Relaxed structures: Pnma Co2Si(101) on Ia-3 Tm2O3(110)

5 cells of Co2Si(101) on 2 of Tm2O3(110), with [11-1] along [1-1-1]; the film is strained by +2.7% and −4.6% in the plane and +1.0% along its normal. The learned potential PET-MAD placed the film on the substrate, for up to three pairs of terminations. DFT then relaxed up to 6 Å on each side of the interface, with the rest of the substrate held and the rest of the film rigid, and the same atoms of each slab alone.

The interface (120 Co, 120 O, 60 Si and 80 Tm atoms), relaxed in r2SCAN+rVV10:
380
Lattice="8.9741 0 0 2.9914 16.9217 0 0 0 43.2" pbc="T T F"
O 3.781 2.333 6.729
O 0.817 4.177 6.676
O 9.764 10.794 6.729
O 6.799 12.638 6.676
Tm 4.268 0.216 6.839
Tm 10.25 8.677 6.839
O 6.545 5.836 6.875
O 2.389 6.799 6.898
O 3.553 14.296 6.875
O 8.371 15.26 6.898
Tm 1.495 2.155 7.025
Tm 7.478 10.616 7.025
Tm 4.523 6.399 7.083
Tm 10.506 14.86 7.083
O 8.277 1.856 7.242
Tm 7.717 4.062 7.235
O 5.285 10.317 7.242
Tm 4.726 12.523 7.235
O 2.241 0.004 7.296
O 8.224 8.464 7.296
Tm 1.675 5.228 8.411
Tm 7.657 13.688 8.411
O 5.128 0.747 8.724
O 3.954 5.115 8.692
O 5.145 7.646 8.687
O 2.136 9.208 8.724
O 9.936 13.576 8.692
O 11.127 16.107 8.687
Tm 4.297 2.916 8.812
Tm 7.314 7.125 8.758
Tm 10.28 11.376 8.812
Tm 4.323 15.586 8.758
O 1.999 2.999 8.975
O 6.458 3.315 8.982
O 8.503 5.265 8.963
O 7.981 11.459 8.975
O 3.466 11.776 8.982
O 5.512 13.726 8.963
Tm 7.327 1.216 9.095
Tm 4.336 9.677 9.095
O 8.244 8.374 10.406
O 5.253 16.835 10.406
O 1.982 6.26 10.475
Tm 4.284 6.454 10.514
O 7.965 14.721 10.475
Tm 10.266 14.915 10.514
O 8.518 2.254 10.679
Tm 7.494 4.241 10.744
O 5.526 10.715 10.679
Tm 4.503 12.702 10.744
O 6.456 6.208 10.815
Tm 10.467 8.455 10.756
O 3.464 14.668 10.815
Tm 7.476 16.916 10.756
Tm 1.702 2.003 10.974
O 3.986 2.202 10.959
Tm 7.685 10.464 10.974
O 9.969 10.663 10.959
O 6.715 0.06 11.075
O 3.724 8.521 11.075
Tm 7.676 7.263 12.407
Tm 4.685 15.724 12.407
O 6.439 3.17 12.485
O 3.972 5.47 12.493
O 3.448 11.631 12.485
O 9.955 13.931 12.493
Tm 7.676 1.337 12.65
O 8.518 5.144 12.57
Tm 1.694 5.568 12.65
Tm 4.685 9.798 12.65
O 5.526 13.605 12.57
Tm 7.676 14.029 12.65
O 2.01 3.399 12.729
O 7.993 11.86 12.729
O 0.842 0.782 12.814
O 9.816 7.684 12.806
O 6.825 9.243 12.814
O 6.825 16.145 12.806
Tm 4.289 3.313 12.892
Tm 10.272 11.774 12.892
Tm 7.28 4.37 14.239
O 6.694 6.58 14.245
O 3.834 8.456 14.16
Tm 4.289 12.831 14.239
O 3.703 15.041 14.245
O 9.816 16.917 14.16
O 3.703 1.794 14.396
O 9.686 10.254 14.396
Tm 1.496 2.115 14.481
Tm 4.487 6.346 14.481
Tm 7.478 10.576 14.481
Tm 10.47 14.807 14.481
O 8.262 2.437 14.566
O 5.271 10.898 14.566
O 2.28 6.111 14.718
Tm 1.694 8.321 14.724
O 8.262 14.572 14.718
Tm 7.676 16.782 14.724
O 5.141 4.235 14.803
O 11.123 12.696 14.803
Tm 7.676 0.918 16.071
O 2.149 3.448 16.148
Tm 4.685 9.379 16.071
O 8.132 11.909 16.148
O 0.981 0.831 16.233
O 8.132 5.008 16.157
O 6.964 9.292 16.233
O 5.141 13.468 16.157
Tm 4.289 2.893 16.313
Tm 7.28 7.123 16.313
Tm 10.272 11.354 16.313
Tm 4.289 15.584 16.313
O 9.431 7.547 16.393
O 6.439 16.008 16.393
O 5.526 1.061 16.478
O 5.002 7.221 16.47
O 2.535 9.521 16.478
O 10.985 15.682 16.47
Tm 1.298 5.428 16.556
Tm 7.28 13.889 16.556
O 5.271 4.143 17.824
O 2.28 12.604 17.824
O 7.993 2.071 17.909
Tm 1.298 2.255 17.903
O 5.002 10.532 17.909
Tm 7.28 10.716 17.903
Tm 4.487 0 18.145
Tm 7.478 4.23 18.145
O 2.535 6.487 18.06
Tm 1.496 8.461 18.145
Tm 4.487 12.691 18.145
O 8.518 14.948 18.06
O 3.448 1.974 18.23
O 9.431 10.435 18.23
Tm 4.685 6.206 18.387
O 6.964 6.39 18.381
Tm 10.668 14.667 18.387
O 3.972 14.851 18.381
O 9.686 4.318 18.466
O 6.694 12.779 18.466
Tm 10.679 11.496 19.715
O 0.99 1.238 19.832
Tm 4.69 3.029 19.759
O 9.462 7.395 19.841
O 6.947 9.661 19.765
O 6.435 15.856 19.82
O 5.527 0.896 19.904
O 2.532 9.372 19.906
Tm 4.669 9.774 19.947
Tm 7.68 1.344 19.966
Tm 1.704 5.545 20.017
Tm 7.69 14.035 19.967
O 6.834 3.444 20.143
O 3.835 5.006 20.15
O 5.001 7.619 20.069
O 3.837 11.92 20.118
O 9.823 13.474 20.149
O 10.979 16.088 20.068
Tm 7.289 7.523 20.171
Tm 4.276 16.018 20.199
O 0.914 4.172 21.536
O 9.669 10.803 21.504
O 6.863 12.714 21.516
Tm 4.286 0.104 21.574
O 3.724 2.277 21.597
Tm 10.329 8.582 21.619
O 6.693 6.008 21.662
Tm 7.485 10.575 21.666
O 3.668 14.512 21.72
Tm 1.514 2.108 21.869
Tm 4.488 6.308 21.88
Tm 10.434 14.813 21.86
O 8.257 15.113 21.873
O 8.284 1.849 22.029
O 2.303 6.645 21.962
O 5.292 10.384 21.977
Tm 4.681 12.575 22.02
Tm 7.669 4.053 22.138
O 8.171 8.51 22.071
O 5.128 16.902 22.161
Tm 7.369 7.109 23.414
Tm 7.7 13.646 23.386
O 5.177 0.623 23.522
O 4.046 4.862 23.456
Tm 1.739 5.071 23.491
O 8.577 5.397 23.54
O 5.237 7.682 23.473
O 2.242 9.408 23.492
Tm 10.292 11.39 23.503
O 9.855 13.494 23.512
O 3.437 11.898 23.618
Tm 4.176 15.617 23.553
O 11.05 16.042 23.611
Tm 4.246 2.683 23.706
O 7.931 11.362 23.658
O 5.545 13.881 23.683
Tm 7.295 1.125 23.78
O 6.427 3.152 23.751
Tm 4.328 9.68 23.77
O 2.072 2.914 23.872
Co 4.842 5.044 25.199
Si 7.503 11.054 25.251
Co 5.174 0.244 25.41
Si 5.411 13.653 25.412
Co 5.583 7.24 25.496
Co 3.337 12.52 25.523
Co 9.821 13.639 25.466
Co 6.391 2.879 25.742
Co 3.275 6.89 25.688
Co 2.07 10.101 25.67
Co 10.701 16.057 25.745
Co 7.223 5.263 25.894
Si 1.519 0.381 25.973
Co 2.123 2.678 25.989
Si 9.03 3.826 25.967
Co 6.473 9.247 26.04
Co 8.667 1.644 26.085
Si 7.957 7.403 26.162
Co 5.465 11.469 26.205
Co 3.89 15.068 26.176
Co 9.775 5.935 26.328
Co 4.132 9.169 26.264
Co 8.774 9.497 26.311
Co 7.409 13.039 26.305
Co 6.228 15.8 26.292
Si 1.589 8.1 26.395
Si 2.944 4.88 26.529
Si 9.648 11.722 26.518
Si 8.494 15.176 26.46
Si 4.267 1.827 26.603
Si 6.814 0.843 27.058
Si 11.121 14.227 27.238
Si 5.621 4.348 27.302
Si 3.371 11.05 27.319
Si 4.482 7.435 27.53
Co 7.799 3.299 27.74
Co 4.295 13.246 27.671
Co 3.073 16.763 27.72
Co 6.582 6.646 27.777
Co 7.804 16.875 27.918
Co 2.553 0.857 27.958
Co 1.292 4.184 28.038
Co 5.462 9.995 27.96
Co 10.265 10.104 28.025
Co 7.92 11.054 27.972
Co 9.07 13.466 27.96
Co 3.558 3.377 28.059
Co 2.401 6.645 28.051
Co 9.13 7.643 28.125
Si 0.69 2.036 28.204
Co 6.829 14.455 28.164
Si 8.452 5.445 28.257
Si 7.303 8.84 28.283
Si 6.137 12.247 28.327
Si 4.907 15.556 28.259
Co 5.724 2.312 28.447
Co 9.945 15.831 28.413
Co 3.368 9.061 28.647
Co 2.21 12.43 28.67
Co 4.53 5.609 28.78
Co 7.808 1.236 29.295
Co 3.07 14.751 29.344
Co 6.635 4.608 29.43
Co 5.491 7.998 29.502
Co 4.287 11.434 29.482
Si 3.942 1.48 29.702
Si 9.325 11.634 29.704
Si 2.682 4.83 29.795
Si 1.564 8.263 29.797
Si 8.191 15.07 29.786
Co 1.013 0.204 29.933
Co 2.084 2.632 29.942
Co 8.714 9.467 29.936
Co 5.244 13.769 29.945
Co 6.312 16.234 29.943
Co 8.786 3.575 29.959
Co 9.878 6.073 29.953
Co 7.619 6.969 29.982
Co 6.452 10.38 30.012
Co 7.549 12.863 29.969
Co 5.743 0.301 30.238
Co 4.515 3.619 30.296
Co 3.327 7.047 30.319
Co 2.139 10.443 30.313
Co 9.933 13.824 30.279
Si 6.683 2.67 30.588
Si 4.321 9.484 30.649
Si 10.871 16.229 30.551
Si 5.553 6.088 30.701
Si 3.138 12.889 30.674
Si 0.437 1.906 31.364
Si 8.215 5.291 31.364
Si 7.018 8.675 31.364
Si 5.822 12.059 31.364
Si 4.625 15.444 31.364
Co 2.609 0.948 31.705
Co 1.413 4.333 31.705
Co 9.19 7.717 31.705
Co 7.994 11.101 31.705
Co 6.797 14.486 31.705
Co 7.297 1.011 32.018
Co 6.101 4.396 32.018
Co 4.904 7.78 32.018
Co 3.708 11.164 32.018
Co 11.485 14.549 32.018
Co 5.035 1.942 32.064
Co 3.839 5.326 32.064
Co 2.642 8.71 32.064
Co 10.42 12.095 32.064
Co 9.223 15.479 32.064
Si 3.213 3.141 32.209
Si 2.017 6.525 32.209
Si 9.794 9.909 32.209
Si 8.598 13.294 32.209
Si 7.401 16.678 32.209
Co 8.242 3.357 32.533
Co 7.046 6.742 32.533
Co 5.849 10.126 32.533
Co 4.653 13.51 32.533
Co 3.456 16.895 32.533
Co 1.418 2.355 33.388
Co 9.196 5.739 33.388
Co 7.999 9.123 33.388
Co 6.803 12.508 33.388
Co 5.606 15.892 33.388
Si 6.453 2.57 33.767
Si 5.256 5.954 33.767
Si 4.06 9.338 33.767
Si 2.863 12.723 33.767
Si 10.641 16.107 33.767
Co 5.82 0.383 33.924
Co 4.623 3.768 33.924
Co 3.427 7.152 33.924
Co 2.23 10.536 33.924
Co 10.008 13.921 33.924
Co 3.542 1.312 33.962
Co 2.346 4.696 33.962
Co 10.123 8.08 33.962
Co 8.927 11.465 33.962
Co 7.73 14.849 33.962
Co 8.263 1.365 34.227
Co 7.067 4.749 34.227
Co 5.87 8.134 34.227
Co 4.674 11.518 34.227
Co 3.477 14.902 34.227
Si 1.406 0.412 34.555
Si 9.183 3.797 34.555
Si 7.987 7.181 34.555
Si 6.79 10.565 34.555
Si 5.594 13.95 34.555
Si 3.072 3.061 35.457
Si 1.876 6.445 35.457
Si 9.653 9.829 35.457
Si 8.457 13.214 35.457
Si 7.26 16.598 35.457
Co 5.102 2.015 35.706
Co 3.905 5.4 35.706
Co 2.709 8.784 35.706
Co 10.486 12.169 35.706
Co 9.29 15.553 35.706
Co 0.836 2.136 35.914
Co 8.614 5.521 35.914
Co 7.417 8.905 35.914
Co 6.221 12.289 35.914
Co 5.024 15.674 35.914
Co 7.54 2.978 35.961
Co 6.344 6.363 35.961
Co 5.147 9.747 35.961
Co 3.951 13.132 35.961
Co 11.728 16.516 35.961
Si 6.925 0.811 36.077
Si 5.729 4.196 36.077
Si 4.532 7.58 36.077
Si 3.336 10.964 36.077
Si 11.113 14.349 36.077
Co 2.755 0.984 36.327
Co 1.558 4.369 36.327
Co 9.336 7.753 36.327
Co 8.139 11.137 36.327
Co 6.943 14.521 36.327

The strained slab of Pnma Co2Si(101) alone (120 Co and 60 Si atoms), relaxed in r2SCAN+rVV10:
180
Lattice="8.9741 0 0 2.9914 16.9217 0 0 0 24" pbc="T T F"
Co 5.657 0.235 6.663
Co 4.461 3.621 6.663
Co 3.264 7.004 6.663
Co 2.068 10.39 6.663
Co 9.846 13.774 6.663
Si 1.444 0.396 6.812
Si 9.224 3.782 6.813
Si 8.025 7.165 6.813
Si 6.83 10.55 6.813
Si 5.635 13.935 6.813
Co 8.597 1.603 7.03
Co 7.401 4.986 7.03
Co 6.204 8.371 7.031
Co 5.008 11.756 7.03
Co 3.812 15.139 7.031
Co 6.317 2.447 7.088
Co 5.12 5.832 7.087
Co 3.925 9.216 7.087
Co 2.728 12.601 7.087
Co 10.505 15.985 7.087
Co 2.03 2.564 7.298
Co 9.806 5.95 7.298
Co 8.611 9.333 7.298
Co 7.414 12.717 7.298
Co 6.217 16.103 7.298
Si 4.023 1.493 7.41
Si 2.824 4.876 7.407
Si 1.631 8.263 7.412
Si 9.407 11.646 7.41
Si 8.208 15.029 7.407
Si 6.975 0.799 8.449
Si 5.779 4.184 8.449
Si 4.582 7.568 8.449
Si 3.386 10.953 8.449
Si 11.164 14.337 8.449
Co 7.895 3.213 8.737
Co 6.699 6.597 8.737
Co 5.502 9.982 8.737
Co 4.306 13.366 8.737
Co 3.109 16.75 8.737
Co 3.636 3.277 8.997
Co 2.439 6.66 8.998
Co 10.217 10.046 8.998
Co 9.02 13.43 8.997
Co 7.824 16.813 8.997
Co 2.567 0.823 9.071
Co 1.371 4.208 9.071
Co 9.148 7.592 9.072
Co 7.952 10.976 9.071
Co 6.755 14.361 9.071
Si 0.732 2.013 9.224
Si 8.509 5.397 9.225
Si 7.313 8.781 9.224
Si 6.117 12.166 9.224
Si 4.92 15.55 9.224
Co 5.774 2.246 9.618
Co 4.578 5.63 9.619
Co 3.381 9.014 9.618
Co 11.159 12.399 9.618
Co 9.962 15.783 9.619
Co 7.917 1.222 10.46
Co 6.721 4.606 10.461
Co 5.524 7.991 10.46
Co 4.328 11.375 10.46
Co 3.131 14.759 10.46
Si 3.969 1.448 10.752
Si 2.772 4.832 10.752
Si 1.576 8.216 10.752
Si 9.353 11.601 10.752
Si 8.157 14.985 10.752
Co 2.146 2.645 10.938
Co 9.923 6.029 10.938
Co 8.727 9.414 10.938
Co 7.53 12.798 10.938
Co 6.334 16.182 10.938
Co 1.077 0.179 10.964
Co 8.855 3.563 10.964
Co 7.658 6.947 10.964
Co 6.462 10.332 10.964
Co 5.265 13.716 10.964
Co 5.755 0.244 11.295
Co 4.559 3.629 11.295
Co 3.362 7.013 11.295
Co 2.166 10.397 11.295
Co 9.943 13.782 11.295
Si 6.732 2.669 11.641
Si 5.536 6.053 11.641
Si 4.339 9.437 11.641
Si 3.143 12.822 11.641
Si 10.92 16.206 11.641
Si 0.465 1.872 12.364
Si 8.243 5.256 12.364
Si 7.046 8.64 12.364
Si 5.849 12.025 12.364
Si 4.653 15.409 12.364
Co 2.637 0.914 12.705
Co 1.441 4.298 12.705
Co 9.218 7.682 12.705
Co 8.022 11.067 12.705
Co 6.825 14.451 12.705
Co 7.325 0.977 13.018
Co 6.129 4.361 13.018
Co 4.932 7.746 13.018
Co 3.735 11.13 13.018
Co 11.513 14.514 13.018
Co 5.063 1.907 13.064
Co 3.867 5.292 13.064
Co 2.67 8.676 13.064
Co 10.448 12.06 13.064
Co 9.251 15.444 13.064
Si 3.241 3.106 13.209
Si 2.044 6.491 13.209
Si 9.822 9.875 13.209
Si 8.625 13.259 13.209
Si 7.429 16.643 13.209
Co 8.27 3.323 13.533
Co 7.074 6.707 13.533
Co 5.877 10.091 13.533
Co 4.681 13.476 13.533
Co 3.484 16.86 13.533
Co 1.446 2.32 14.388
Co 9.224 5.704 14.388
Co 8.027 9.089 14.388
Co 6.831 12.473 14.388
Co 5.634 15.857 14.388
Si 6.481 2.535 14.767
Si 5.284 5.919 14.767
Si 4.088 9.304 14.767
Si 2.891 12.688 14.767
Si 10.669 16.072 14.767
Co 5.848 0.349 14.924
Co 4.651 3.733 14.924
Co 3.455 7.118 14.924
Co 2.258 10.502 14.924
Co 10.036 13.886 14.924
Co 3.57 1.277 14.962
Co 2.374 4.662 14.962
Co 10.151 8.046 14.962
Co 8.955 11.43 14.962
Co 7.758 14.815 14.962
Co 8.291 1.331 15.227
Co 7.095 4.715 15.227
Co 5.898 8.099 15.227
Co 4.702 11.483 15.227
Co 3.505 14.868 15.227
Si 1.434 0.378 15.555
Si 9.211 3.762 15.555
Si 8.014 7.146 15.555
Si 6.818 10.531 15.555
Si 5.621 13.915 15.555
Si 3.1 3.026 16.457
Si 1.904 6.411 16.457
Si 9.681 9.795 16.457
Si 8.485 13.179 16.457
Si 7.288 16.564 16.457
Co 5.13 1.981 16.706
Co 3.933 5.365 16.706
Co 2.737 8.75 16.706
Co 10.514 12.134 16.706
Co 9.318 15.518 16.706
Co 0.864 2.102 16.914
Co 8.642 5.486 16.914
Co 7.445 8.871 16.914
Co 6.248 12.255 16.914
Co 5.052 15.639 16.914
Co 7.568 2.944 16.961
Co 6.372 6.328 16.961
Co 5.175 9.713 16.961
Co 3.979 13.097 16.961
Co 11.756 16.481 16.961
Si 6.953 0.777 17.077
Si 5.757 4.161 17.077
Si 4.56 7.546 17.077
Si 3.364 10.93 17.077
Si 11.141 14.314 17.077
Co 2.783 0.95 17.327
Co 1.586 4.334 17.327
Co 9.364 7.718 17.327
Co 8.167 11.103 17.327
Co 6.971 14.487 17.327

The interface (120 Co, 120 O, 60 Si and 80 Tm atoms), relaxed in r2SCAN+rVV10:
380
Lattice="8.9741 0 0 2.9914 16.9217 0 0 0 43.2" pbc="T T F"
O 3.781 2.333 6.615
O 0.817 4.177 6.561
O 9.764 10.794 6.615
O 6.799 12.638 6.561
Tm 4.268 0.216 6.725
Tm 10.25 8.677 6.725
O 6.545 5.836 6.761
O 2.389 6.799 6.784
O 3.553 14.296 6.761
O 8.371 15.26 6.784
Tm 1.495 2.155 6.911
Tm 7.478 10.616 6.911
Tm 4.523 6.399 6.969
Tm 10.506 14.86 6.969
O 8.277 1.856 7.128
Tm 7.717 4.062 7.121
O 5.285 10.317 7.128
Tm 4.726 12.523 7.121
O 2.241 0.004 7.182
O 8.224 8.464 7.182
Tm 1.675 5.228 8.297
Tm 7.657 13.688 8.297
O 5.128 0.747 8.61
O 3.954 5.115 8.578
Tm 7.314 7.125 8.644
O 5.145 7.646 8.573
O 2.136 9.208 8.61
O 9.936 13.576 8.578
Tm 4.323 15.586 8.644
O 11.127 16.107 8.573
Tm 4.297 2.916 8.698
Tm 10.28 11.376 8.698
O 8.503 5.265 8.849
O 5.512 13.726 8.849
O 1.999 2.999 8.861
O 6.458 3.315 8.868
O 7.981 11.459 8.861
O 3.466 11.776 8.868
Tm 7.327 1.216 8.981
Tm 4.336 9.677 8.981
O 8.244 8.374 10.292
O 5.253 16.835 10.292
O 1.982 6.26 10.361
Tm 4.284 6.454 10.4
O 7.965 14.721 10.361
Tm 10.266 14.915 10.4
O 8.518 2.254 10.565
Tm 7.494 4.241 10.63
Tm 10.467 8.455 10.642
O 5.526 10.715 10.565
Tm 4.503 12.702 10.63
Tm 7.476 16.916 10.642
O 6.456 6.208 10.701
O 3.464 14.668 10.701
O 3.986 2.202 10.845
O 9.969 10.663 10.845
Tm 1.702 2.003 10.859
Tm 7.685 10.464 10.859
O 6.715 0.06 10.96
O 3.724 8.521 10.96
Tm 7.676 7.263 12.293
Tm 4.685 15.724 12.293
O 6.439 3.17 12.371
O 3.972 5.47 12.379
O 3.448 11.631 12.371
O 9.955 13.931 12.379
Tm 7.676 1.337 12.536
O 8.518 5.144 12.456
Tm 1.694 5.568 12.536
Tm 4.685 9.798 12.536
O 5.526 13.605 12.456
Tm 7.676 14.029 12.536
O 2.01 3.399 12.615
O 7.993 11.86 12.615
O 0.842 0.782 12.7
O 9.816 7.684 12.692
O 6.825 9.243 12.7
O 6.825 16.145 12.692
Tm 4.289 3.313 12.778
Tm 10.272 11.774 12.778
O 3.834 8.456 14.046
O 9.816 16.917 14.046
Tm 7.28 4.37 14.125
O 6.694 6.58 14.131
Tm 4.289 12.831 14.125
O 3.703 15.041 14.131
O 3.703 1.794 14.282
O 9.686 10.254 14.282
Tm 1.496 2.115 14.367
Tm 4.487 6.346 14.367
Tm 7.478 10.576 14.367
Tm 10.47 14.807 14.367
O 8.262 2.437 14.452
O 5.271 10.898 14.452
O 2.28 6.111 14.604
Tm 1.694 8.321 14.61
O 8.262 14.572 14.604
Tm 7.676 16.782 14.61
O 5.141 4.235 14.689
O 11.123 12.696 14.689
Tm 7.676 0.918 15.957
O 2.149 3.448 16.034
O 8.132 5.008 16.043
Tm 4.685 9.379 15.957
O 8.132 11.909 16.034
O 5.141 13.468 16.043
O 0.981 0.831 16.119
O 6.964 9.292 16.119
Tm 4.289 2.893 16.199
Tm 7.28 7.123 16.199
Tm 10.272 11.354 16.199
Tm 4.289 15.584 16.199
O 9.431 7.547 16.279
O 6.439 16.008 16.279
O 5.526 1.061 16.364
Tm 1.298 5.428 16.442
O 5.002 7.221 16.355
O 2.535 9.521 16.364
Tm 7.28 13.889 16.442
O 10.985 15.682 16.355
O 5.271 4.143 17.71
O 2.28 12.604 17.71
O 7.993 2.071 17.795
Tm 1.298 2.255 17.789
O 5.002 10.532 17.795
Tm 7.28 10.716 17.789
O 2.535 6.487 17.946
O 8.518 14.948 17.946
Tm 4.487 0 18.031
Tm 7.478 4.23 18.031
Tm 1.496 8.461 18.031
Tm 4.487 12.691 18.031
O 3.448 1.974 18.116
O 9.431 10.435 18.116
Tm 4.685 6.206 18.273
O 6.964 6.39 18.267
Tm 10.668 14.667 18.273
O 3.972 14.851 18.267
O 9.686 4.318 18.352
O 6.694 12.779 18.352
Tm 4.707 3.03 19.64
Tm 10.651 11.499 19.643
O 0.992 1.187 19.668
O 9.449 7.404 19.723
O 6.935 9.724 19.694
O 6.436 15.863 19.689
O 5.544 0.908 19.762
Tm 7.685 1.303 19.837
O 2.51 9.38 19.823
Tm 4.651 9.809 19.848
Tm 7.678 14.038 19.844
Tm 1.708 5.571 19.875
O 5.036 7.643 19.907
O 3.833 5.022 19.967
Tm 7.299 7.572 20.045
O 3.817 11.923 20.01
O 9.802 13.456 20.025
O 10.968 16.056 19.994
O 6.87 3.463 20.077
Tm 4.267 15.965 20.095
Tm 4.308 0.107 21.442
O 3.744 2.243 21.426
O 6.762 12.777 21.369
O 0.964 4.179 21.453
Tm 10.283 8.619 21.52
O 9.614 10.86 21.498
Tm 1.567 2.045 21.624
O 6.79 6.035 21.596
Tm 7.411 10.663 21.617
O 3.643 14.481 21.599
Tm 4.531 6.318 21.652
O 8.29 15.128 21.716
O 2.361 6.689 21.787
Tm 10.429 14.672 21.811
O 8.344 1.848 21.86
O 5.204 10.372 21.917
Tm 7.754 4.042 22.018
O 8.116 8.566 21.963
Tm 4.618 12.576 21.977
O 5.138 16.869 22.014
O 4.098 4.714 22.899
Tm 2.049 5.019 23.228
Tm 7.332 7.211 23.321
Tm 7.578 13.831 23.272
O 5.258 0.63 23.361
O 5.134 7.685 23.383
O 2.043 9.335 23.434
Tm 4.477 2.727 23.537
O 8.866 5.64 23.533
O 3.225 11.848 23.526
Tm 4.211 15.592 23.456
O 11.061 15.951 23.477
Tm 7.311 1.035 23.558
O 6.606 3.114 23.629
O 7.674 11.615 23.591
O 9.709 13.476 23.591
O 5.436 13.856 23.586
O 2.105 2.716 23.654
Tm 4.064 9.785 23.677
Tm 10.06 11.334 23.65
Si 5.135 7.531 25.141
Si 9.075 5.667 25.244
Si 7.092 11.68 25.17
Si 2.108 2.644 25.355
Co 3.167 12.319 25.469
Co 5.48 13.312 25.461
Co 10.911 15.977 25.521
Si 8.635 8.986 25.571
Co 9.655 13.444 25.646
Si 6.46 16.002 25.601
Co 5.476 0.045 25.667
Co 6.574 2.648 25.711
Co 6.455 9.527 25.748
Co 8.998 3.437 25.904
Co 7.317 7.012 25.907
Co 1.809 9.647 25.891
Co 4.351 16.891 25.853
Co 4.103 3.436 26.119
Co 5.111 5.559 26.106
Co 3.024 6.889 26.069
Si 3.52 14.531 26.148
Si 8.312 1.187 26.197
Si 7.092 4.69 26.243
Si 4.876 11.195 26.229
Co 1.969 4.738 26.302
Co 4.126 9.093 26.259
Co 7.479 14.196 26.347
Co 3.264 1.092 26.5
Co 8.6 10.98 26.536
Co 9.743 7.379 26.558
Si 10.564 11.833 27.023
Si 9.362 15.252 27.098
Si 5.212 1.738 27.35
Co 1.128 1.865 27.432
Co 6.562 12.098 27.412
Co 5.303 15.303 27.401
Co 8.844 5.263 27.539
Co 7.651 8.65 27.608
Co 4.329 13.006 27.718
Co 6.893 0.416 27.802
Si 3.778 5.025 27.802
Si 2.6 8.414 27.766
Co 11.058 13.989 27.814
Co 3.159 16.383 27.793
Co 7.908 2.876 27.876
Co 4.505 7.21 27.884
Co 3.249 10.647 27.911
Co 5.684 3.875 27.952
Co 6.691 6.284 27.998
Co 5.595 9.737 27.961
Co 7.531 16.352 28.048
Co 8.811 13.02 28.106
Co 9.844 9.684 28.197
Co 3.299 2.792 28.255
Co 2.048 6.254 28.286
Si 2.35 0.385 28.516
Si 1.194 3.838 28.505
Si 6.66 14.011 28.505
Si 7.744 10.671 28.616
Si 8.88 7.197 28.684
Si 8.555 1.17 29.244
Si 3.766 14.709 29.23
Si 7.387 4.585 29.319
Si 6.173 8.014 29.337
Si 5.002 11.438 29.266
Co 6.393 2.144 29.587
Co 4.03 8.967 29.628
Co 2.849 12.389 29.586
Co 10.599 15.714 29.565
Co 5.198 5.58 29.676
Co 1.697 2.078 29.944
Co 5.917 15.631 29.92
Co 3.972 1.16 29.956
Co 2.792 4.581 29.983
Co 9.495 5.455 29.998
Co 1.605 8.025 29.986
Co 8.313 8.93 30.002
Co 9.378 11.377 30.009
Co 7.121 12.34 29.958
Co 8.193 14.74 29.973
Si 2.239 10.207 30.116
Si 10.012 13.549 30.104
Si 8.804 16.91 30.089
Si 4.625 3.37 30.154
Si 3.417 6.797 30.152
Co 8.546 3.107 30.487
Co 7.362 6.536 30.509
Co 6.166 9.975 30.499
Co 4.956 13.323 30.496
Co 3.762 16.655 30.465
Co 7.634 0.812 31.344
Co 6.438 4.197 31.344
Co 5.241 7.581 31.344
Co 4.044 10.965 31.344
Co 2.848 14.35 31.344
Si 2.585 0.582 31.684
Si 1.389 3.967 31.684
Si 9.166 7.351 31.684
Si 7.97 10.735 31.684
Si 6.773 14.12 31.684
Co 5.479 1.851 31.861
Co 3.212 2.77 31.854
Co 4.282 5.235 31.861
Co 2.015 6.154 31.854
Co 3.086 8.619 31.861
Co 9.793 9.539 31.854
Co 10.863 12.004 31.861
Co 8.596 12.923 31.854
Co 9.667 15.388 31.861
Co 7.4 16.307 31.854
Co 0.791 1.778 32.206
Co 8.568 5.162 32.206
Co 7.372 8.546 32.206
Co 6.175 11.931 32.206
Co 4.979 15.315 32.206
Si 7.587 2.733 32.533
Si 6.391 6.117 32.533
Si 5.194 9.501 32.533
Si 3.998 12.886 32.533
Si 11.775 16.27 32.533
Si 6.096 0.17 33.224
Si 4.9 3.554 33.224
Si 3.703 6.938 33.224
Si 2.507 10.323 33.224
Si 10.284 13.707 33.224
Co 3.911 1.12 33.604
Co 2.715 4.504 33.604
Co 1.518 7.889 33.604
Co 9.296 11.273 33.604
Co 8.099 14.657 33.604
Co 1.469 0.1 33.963
Co 8.22 1.057 33.951
Co 9.247 3.484 33.963
Co 7.023 4.442 33.951
Co 8.05 6.868 33.963
Co 5.827 7.826 33.951
Co 6.854 10.253 33.963
Co 4.63 11.21 33.951
Co 5.657 13.637 33.963
Co 3.434 14.595 33.951
Si 2.113 2.317 34.144
Si 9.891 5.702 34.144
Si 8.694 9.086 34.144
Si 7.498 12.47 34.144
Si 6.301 15.855 34.144
Co 6.093 2.111 34.408
Co 4.896 5.496 34.408
Co 3.7 8.88 34.408
Co 2.503 12.264 34.408
Co 10.281 15.649 34.408
Co 3.939 3.127 35.249
Co 2.743 6.511 35.249
Co 10.52 9.896 35.249
Co 9.324 13.28 35.249
Co 8.127 16.665 35.249
Si 7.871 2.849 35.747
Si 6.674 6.233 35.747
Si 5.478 9.617 35.747
Si 4.281 13.002 35.747
Si 3.084 16.386 35.747
Co 2.989 0.82 35.754
Co 0.714 1.627 35.787
Co 1.792 4.204 35.754
Co 8.491 5.011 35.787
Co 9.57 7.588 35.754
Co 7.295 8.395 35.787
Co 8.373 10.973 35.754
Co 6.098 11.78 35.787
Co 7.177 14.357 35.754
Co 4.901 15.164 35.787
Co 7.185 0.647 36.101
Co 5.988 4.032 36.101
Co 4.792 7.416 36.101
Co 3.595 10.8 36.101
Co 11.373 14.185 36.101
Si 5.082 1.654 36.404
Si 3.886 5.038 36.404
Si 2.689 8.423 36.404
Si 10.467 11.807 36.404
Si 9.27 15.192 36.404
